Relaxed point defects in TiNbAl2 (I4/mmm)

Each is one defect in a periodic cell, named by the atoms that it adds and removes. Nearby atoms may have rearranged, and its site needn't be the most stable one. Unless it was free, the lattice is the bulk crystal's, which may come from another functional.

One Ti vacancy (Al24Nb12Ti11), relaxed in r2SCAN:
47
Lattice="-5.9698 -5.9698 -4.1165 5.9698 -5.9698 -4.1165 3.9799 -3.9799 8.2329" pbc="T T T"
Al 0.001 -9.972 -6.202
Nb 0.006 -11.943 -4.102
Ti 1.978 -9.956 -4.142
Nb -0.003 -7.955 -4.119
Nb 3.991 -7.95 -4.123
Nb -3.988 -7.949 -4.129
Ti -1.998 -5.967 -4.114
Ti 1.998 -5.972 -4.119
Al 1.994 -11.943 -2.05
Al 0.004 -9.947 -2.059
Al 3.981 -9.946 -2.07
Al -1.997 -7.958 -2.068
Al 1.991 -7.961 -2.067
Al 5.975 -7.943 -2.086
Al -3.995 -5.976 -2.084
Al -0.001 -5.975 -2.055
Al 3.998 -5.974 -2.086
Al -1.991 -3.978 -2.058
Al 1.991 -3.982 -2.057
Ti -0.011 -11.927 0.028
Ti 3.978 -11.948 0
Nb 5.963 -9.953 0.001
Nb 2.001 -9.943 -0.002
Ti -0.005 -7.975 0.023
Ti 3.984 -7.945 -0.023
Nb -1.983 -5.967 -0.001
Nb 1.978 -5.977 0.002
Ti 0.002 -3.971 0
Ti 3.991 -3.992 -0.028
Al 1.989 -11.938 2.057
Al 5.971 -11.941 2.058
Al -0.018 -9.945 2.086
Al 3.981 -9.945 2.055
Al 7.975 -9.944 2.084
Al -1.995 -7.977 2.086
Al 1.989 -7.958 2.067
Al 5.976 -7.961 2.068
Al -0.002 -5.973 2.07
Al 3.976 -5.972 2.059
Al 1.986 -3.977 2.05
Nb -0.011 -7.969 4.123
Nb 3.983 -7.964 4.119
Nb 7.968 -7.971 4.129
Ti 2.002 -5.963 4.142
Nb 3.974 -3.977 4.102
Ti 1.99 -1.99 4.116
Al 3.979 -5.947 6.202

One Nb vacancy (Al24Nb11Ti12), relaxed in r2SCAN:
47
Lattice="-5.9698 -5.9698 -4.1165 5.9698 -5.9698 -4.1165 3.9799 -3.9799 8.2329" pbc="T T T"
Al -0.006 -9.96 -6.172
Ti 1.937 -10.003 -4.114
Nb -3.958 -7.968 -4.107
Nb -0.001 -7.963 -4.118
Nb 3.956 -7.984 -4.108
Ti 1.981 -5.973 -4.118
Al 1.994 -11.935 -2.059
Al 3.984 -9.953 -2.061
Al 0.002 -9.941 -2.056
Al -1.986 -7.952 -2.06
Al 1.986 -7.957 -2.056
Al 5.968 -7.969 -2.06
Al -3.977 -5.977 -2.06
Al 0.002 -5.968 -2.062
Al 3.976 -5.974 -2.058
Al -1.998 -3.993 -2.054
Al 2.003 -3.983 -2.054
Ti 0.016 -11.911 0.023
Ti 3.989 -11.936 0.002
Nb 2.014 -9.926 -0.008
Nb 5.971 -9.947 0.001
Ti -0.002 -7.956 0.007
Ti 4.033 -7.907 -0.002
Ti 7.912 -7.912 -0.01
Nb -1.99 -5.969 -0.001
Nb 1.99 -5.97 0.001
Ti 0.002 -3.983 -0.007
Ti 4.028 -4.027 0.01
Al 3.994 -9.935 2.049
Al 5.956 -11.954 2.068
Al 2.008 -11.939 2.062
Al 7.942 -9.95 2.054
Al 0.004 -9.945 2.059
Al -2.003 -7.957 2.054
Al 1.998 -7.947 2.054
Al 5.976 -7.949 2.055
Al -0.002 -5.972 2.062
Al 3.977 -5.963 2.06
Al 1.986 -3.987 2.06
Ti 2.014 -9.929 4.111
Nb -0.019 -7.981 4.126
Nb 7.96 -7.96 4.116
Nb 3.999 -7.939 4.107
Ti 1.966 -5.99 4.122
Nb 3.958 -3.971 4.107
Al 3.976 -5.974 6.174
Ti 3.964 -4.008 8.21

One Al vacancy (Al23Nb12Ti12), relaxed in r2SCAN:
47
Lattice="-5.9698 -5.9698 -4.1165 5.9698 -5.9698 -4.1165 3.9799 -3.9799 8.2329" pbc="T T T"
Ti -0.004 -11.924 -8.167
Ti -1.979 -9.955 -4.178
Ti 1.982 -9.958 -4.182
Nb 0.004 -7.955 -4.166
Nb 3.982 -7.964 -4.118
Al 1.991 -11.937 -2.059
Al 0.006 -9.958 -2.106
Al 3.965 -9.967 -2.059
Al -1.98 -7.973 -2.083
Al 1.983 -7.975 -2.076
Al 5.964 -7.973 -2.062
Al -3.968 -5.984 -2.064
Al 0.002 -5.984 -2.072
Al 3.965 -5.984 -2.059
Al -1.982 -3.98 -2.059
Al 1.982 -3.982 -2.054
Ti 0 -11.93 0.006
Nb -1.983 -9.942 -0.001
Nb 1.979 -9.943 0.009
Nb 5.971 -9.949 0
Ti -0.007 -7.966 0.002
Ti 3.982 -7.964 0.003
Nb -1.986 -5.984 -0.009
Nb 1.982 -5.979 0.001
Nb 5.973 -5.988 -0.046
Ti -0.004 -3.991 -0.002
Nb 1.983 -1.995 0.002
Ti 3.972 -11.946 0.063
Al 3.991 -5.96 2.042
Al 1.999 -3.989 2.05
Al 1.978 -11.927 2.063
Al 5.983 -11.927 2.058
Al -0.013 -9.937 2.084
Al 3.982 -9.938 2.059
Al 7.968 -9.937 2.075
Al -1.996 -7.953 2.105
Al 1.984 -7.953 2.072
Al 5.981 -7.948 2.058
Al -0.014 -5.977 2.074
Ti 1.998 -9.944 4.115
Ti 5.965 -9.942 4.116
Nb 3.985 -7.948 4.117
Ti 1.997 -5.963 4.115
Ti 1.994 -1.995 4.109
Nb 0.01 -7.953 4.162
Nb 7.943 -7.953 4.163
Al 3.978 -5.954 6.185
